Relaxed structures: P21/c As2S3(010) on I41/amd NbBO4(110)

2 cells of As2S3(010) on 4 of NbBO4(110), with [100] along [1-10]; the film is strained by +3.3% and −4.4% in the plane and +1.6% along its normal. The learned potential PET-MAD placed the film on the substrate, for up to three pairs of terminations. DFT then relaxed up to 6 Å on each side of the interface, with the rest of the substrate held and the rest of the film rigid, and the same atoms of each slab alone.

The interface (32 As, 32 B, 32 Nb, 128 O and 48 S atoms), relaxed in r2SCAN+rVV10:
272
Lattice="-7.4594 4.6517 0 -5.8018 -9.3035 0 0 0 50.4" pbc="T T F"
O -7.082 -8.26 6.617
O -6.783 -5.699 6.607
O -9.361 -3.608 6.617
O -4.181 -3.608 6.617
O -9.062 -1.047 6.607
O -3.882 -1.047 6.607
O -6.461 1.044 6.617
O -6.161 3.604 6.607
B -6.941 -6.979 7.361
B -9.22 -2.328 7.361
B -4.04 -2.328 7.361
B -6.319 2.324 7.361
Nb -10.672 -4.651 7.585
Nb -5.492 -4.651 7.585
Nb -7.771 0.001 7.585
Nb -2.591 0.001 7.585
O -8.178 -7.244 8.223
O -5.716 -6.702 8.24
O -10.458 -2.592 8.223
O -5.278 -2.592 8.223
O -7.995 -2.051 8.24
O -2.815 -2.051 8.24
O -7.557 2.059 8.223
O -5.094 2.601 8.24
O -9.276 -5.02 8.947
O -4.096 -5.02 8.947
O -12.07 -4.279 8.941
O -6.89 -4.279 8.941
O -6.375 -0.368 8.947
O -1.195 -0.368 8.947
O -9.17 0.373 8.941
O -3.99 0.373 8.941
Nb -4.352 -6.976 9.698
B -8.082 -4.651 9.733
B -2.901 -4.651 9.733
Nb -6.631 -2.324 9.698
Nb -1.451 -2.324 9.698
B -5.181 0.001 9.733
B -0.001 0.001 9.733
Nb -3.73 2.327 9.698
O -5.952 -8.083 10.506
O -7.925 -5.873 10.5
O -8.232 -3.432 10.506
O -3.052 -3.432 10.506
O -10.205 -1.221 10.5
O -5.024 -1.221 10.5
O -5.331 1.22 10.506
O -7.304 3.431 10.5
O -10.514 -5.877 11.118
O -5.334 -5.877 11.118
O -10.827 -3.426 11.117
O -5.647 -3.426 11.117
O -7.613 -1.225 11.118
O -2.433 -1.225 11.118
O -7.926 1.226 11.117
O -2.746 1.226 11.117
Nb -6.941 -6.978 11.902
B -10.671 -4.652 11.902
B -5.491 -4.652 11.902
Nb -9.221 -2.326 11.902
Nb -4.04 -2.326 11.902
B -7.77 0 11.902
B -2.59 0 11.902
Nb -6.32 2.326 11.902
O -11.845 -5.049 12.688
O -6.665 -5.049 12.688
O -9.497 -4.254 12.688
O -4.317 -4.254 12.688
O -8.944 -0.397 12.688
O -3.764 -0.397 12.688
O -6.596 0.398 12.688
O -1.416 0.398 12.688
O -5.525 -7.375 13.314
O -8.358 -6.58 13.314
O -7.804 -2.723 13.314
O -2.624 -2.723 13.314
O -10.637 -1.928 13.314
O -5.457 -1.928 13.314
O -4.903 1.928 13.314
O -7.736 2.723 13.314
B -4.351 -6.978 14.1
Nb -8.081 -4.652 14.1
Nb -2.901 -4.652 14.1
B -6.631 -2.326 14.1
B -1.45 -2.326 14.1
Nb -5.18 0 14.1
Nb 0 0 14.1
B -3.73 2.326 14.1
O -9.691 -5.749 14.886
O -4.511 -5.749 14.886
O -11.651 -3.555 14.886
O -6.471 -3.555 14.886
O -6.79 -1.097 14.886
O -1.61 -1.097 14.886
O -8.75 1.097 14.886
O -3.57 1.097 14.886
O -6.782 -8.207 15.512
O -7.101 -5.749 15.512
O -9.061 -3.555 15.512
O -3.881 -3.555 15.512
O -9.38 -1.097 15.512
O -4.2 -1.097 15.512
O -6.16 1.097 15.512
O -6.479 3.555 15.512
B -6.941 -6.978 16.298
Nb -10.671 -4.652 16.298
Nb -5.491 -4.652 16.298
B -9.221 -2.326 16.298
B -4.04 -2.326 16.298
Nb -7.77 0 16.298
Nb -2.59 0 16.298
B -6.32 2.326 16.298
O -8.115 -7.375 17.083
O -5.768 -6.58 17.083
O -10.394 -2.723 17.083
O -5.214 -2.723 17.083
O -8.047 -1.928 17.083
O -2.867 -1.928 17.083
O -7.494 1.928 17.083
O -5.146 2.723 17.083
O -9.255 -5.049 17.71
O -4.075 -5.049 17.71
O -12.087 -4.254 17.71
O -6.907 -4.254 17.71
O -6.354 -0.397 17.71
O -1.174 -0.397 17.71
O -9.187 0.398 17.71
O -4.006 0.398 17.71
Nb -4.351 -6.978 18.495
B -8.081 -4.652 18.495
B -2.901 -4.652 18.495
Nb -6.631 -2.326 18.495
Nb -1.45 -2.326 18.495
B -5.18 0 18.495
B 0 0 18.495
Nb -3.73 2.326 18.495
O -5.956 -8.078 19.285
O -7.925 -5.877 19.284
O -8.235 -3.426 19.286
O -3.056 -3.426 19.284
O -10.205 -1.226 19.285
O -5.025 -1.226 19.285
O -5.335 1.226 19.285
O -7.303 3.426 19.285
O -10.512 -5.876 19.903
O -5.334 -5.875 19.901
O -10.826 -3.428 19.905
O -5.645 -3.429 19.901
O -7.614 -1.224 19.906
O -2.431 -1.225 19.899
O -7.928 1.224 19.904
O -2.744 1.222 19.898
Nb -6.941 -6.977 20.7
B -10.666 -4.652 20.675
B -5.488 -4.652 20.672
Nb -9.22 -2.325 20.705
Nb -4.038 -2.329 20.701
B -7.773 0 20.676
B -2.586 -0.001 20.666
Nb -6.32 2.325 20.701
O -11.856 -5.035 21.461
O -6.679 -5.03 21.46
O -9.478 -4.271 21.463
O -4.3 -4.273 21.459
O -8.959 -0.381 21.465
O -3.774 -0.382 21.454
O -6.582 0.381 21.461
O -1.4 0.379 21.456
O -5.584 -7.26 22.164
O -8.292 -6.697 22.165
O -7.863 -2.612 22.176
O -2.685 -2.607 22.17
O -10.575 -2.039 22.169
O -5.396 -2.047 22.162
O -4.958 2.035 22.16
O -7.676 2.615 22.17
Nb -5.802 -9.3 22.811
Nb -8.071 -4.65 22.821
Nb -2.905 -4.65 22.826
Nb -5.17 -0.005 22.805
B -4.349 -6.973 23.027
B -6.623 -2.333 23.031
B -1.45 -2.325 23.028
B -3.724 2.319 23.018
O -9.406 -5.708 23.76
O -4.218 -5.694 23.769
O -11.943 -3.611 23.761
O -6.753 -3.615 23.772
O -6.482 -1.042 23.766
O -1.319 -1.041 23.78
O -9.033 1.048 23.771
O -3.859 1.038 23.77
S -6.308 -6.739 26.154
S -3.869 -2.896 26.167
S -10.049 -4.384 26.286
S -7.705 -0.582 26.388
As -5.887 -8.906 26.675
As -9.61 -6.567 26.724
As -1.744 -2.336 26.767
As -5.555 -0.014 26.792
S -6.86 -3.733 27.334
S -10.576 -1.42 27.434
S -2.078 -0.24 27.584
S -5.801 2.07 27.657
As -6.542 -5.812 28.221
As -4.856 -3.149 28.206
As -10.296 -3.492 28.344
As -8.648 -0.746 28.422
S -12.452 -4.041 28.732
S -8.654 -6.377 28.755
S -5.226 -0.99 28.811
S -9.094 1.437 28.867
S -7.426 -3.888 31.064
S -11.156 -1.562 31.064
S -4.194 1.32 31.282
S -7.923 3.646 31.282
As -4.187 -4.104 31.77
As -7.917 -1.778 31.77
As -2.578 -1.47 31.938
As -6.308 0.856 31.938
S -7.053 -7.009 32.113
S -10.783 -4.683 32.113
S -2.278 -3.522 32.878
S -6.007 -1.197 32.878
As -7.342 -4.959 33.064
As -11.072 -2.633 33.064
As -3.154 1.711 33.233
As -6.884 4.037 33.233
S -5.234 -4.483 33.72
S -8.964 -2.157 33.72
S -2.676 -0.402 33.937
S -6.406 1.924 33.937
S -6.572 -6.876 35.95
S -10.302 -4.55 35.95
S -3.996 -2.766 36.17
S -7.725 -0.44 36.17
As -6.083 -8.988 36.652
As -9.813 -6.662 36.652
As -1.881 -2.304 36.824
As -5.611 0.022 36.824
S -6.958 -3.739 37
S -10.688 -1.413 37
S -2.183 -0.256 37.775
S -5.913 2.07 37.775
As -6.649 -5.789 37.942
As -10.379 -3.463 37.942
As -5.052 -3.166 38.111
As -8.782 -0.841 38.111
S -8.759 -6.265 38.594
S -12.488 -3.939 38.594
S -5.523 -1.054 38.821
S -9.253 1.272 38.821
S -3.908 -6.236 41
S -7.638 -3.91 41
S -0.563 -0.845 41.137
S -4.293 1.481 41.137
As -4.352 -4.074 41.577
As -8.081 -1.749 41.577
As -2.699 -1.377 41.651
As -6.428 0.949 41.651
S -7.166 -6.952 42.18
S -10.896 -4.627 42.18
S -2.387 -3.458 42.524
S -6.117 -1.132 42.524
As -7.46 -4.874 43.043
As -11.189 -2.548 43.043
As -3.337 1.722 43.157
As -7.067 4.048 43.157
S -5.33 -4.331 43.597
S -9.06 -2.005 43.597
S -2.896 -0.435 43.696
S -6.626 1.891 43.696

The strained slab of P21/c As2S3(010) alone (32 As and 48 S atoms), relaxed in r2SCAN+rVV10:
80
Lattice="-7.4594 4.6517 0 -5.8018 -9.3035 0 0 0 30.72" pbc="T T F"
S -6.098 -7.007 6.607
S -9.828 -4.68 6.607
S -3.673 -3.126 6.722
S -7.402 -0.8 6.721
As -9.41 -6.833 7.14
As -13.14 -4.508 7.141
As -5.281 -0.245 7.273
As -9.011 2.081 7.273
S -6.616 -3.987 7.768
S -10.346 -1.662 7.768
S -1.837 -0.494 8.141
S -5.566 1.832 8.141
As -6.308 -6.062 8.656
As -10.037 -3.736 8.657
As -4.663 -3.374 8.736
As -8.392 -1.048 8.735
S -8.436 -6.605 9.156
S -12.165 -4.28 9.156
S -5.078 -1.213 9.312
S -8.809 1.112 9.312
S -7.208 -4.056 11.486
S -10.938 -1.73 11.486
S -3.976 1.151 11.704
S -7.706 3.477 11.704
As -3.969 -4.273 12.192
As -7.699 -1.947 12.192
As -2.36 -1.639 12.361
As -6.09 0.687 12.361
S -6.835 -7.178 12.535
S -10.565 -4.852 12.535
S -5.79 -1.365 13.3
S -9.519 0.96 13.3
As -7.124 -5.128 13.487
As -10.854 -2.802 13.487
As -2.937 1.542 13.655
As -6.667 3.868 13.655
S -5.017 -4.652 14.143
S -8.746 -2.326 14.143
S -2.459 -0.571 14.36
S -6.188 1.755 14.36
S -6.354 -7.045 16.372
S -10.084 -4.719 16.372
S -3.778 -2.935 16.592
S -7.508 -0.609 16.592
As -5.865 -9.157 17.074
As -9.595 -6.831 17.074
As -1.663 -2.473 17.246
As -5.393 -0.147 17.246
S -6.74 -3.908 17.422
S -10.47 -1.582 17.422
S -1.966 -0.425 18.197
S -5.695 1.901 18.197
As -6.432 -5.958 18.364
As -10.162 -3.632 18.364
As -4.834 -3.335 18.534
As -8.564 -1.009 18.534
S -8.541 -6.434 19.016
S -12.271 -4.108 19.016
S -5.306 -1.223 19.243
S -9.035 1.103 19.243
S -7.42 -4.079 21.422
S -11.15 -1.753 21.422
S -4.075 1.312 21.56
S -7.805 3.638 21.56
As -4.134 -4.243 22
As -7.864 -1.918 22
As -2.481 -1.546 22.073
As -6.211 0.78 22.073
S -6.948 -7.121 22.602
S -10.678 -4.795 22.602
S -5.899 -1.301 22.946
S -9.629 1.025 22.946
As -7.242 -5.043 23.465
As -10.972 -2.717 23.465
As -3.119 1.553 23.579
As -6.849 3.879 23.579
S -5.112 -4.5 24.02
S -8.842 -2.174 24.02
S -2.679 -0.604 24.119
S -6.408 1.722 24.119
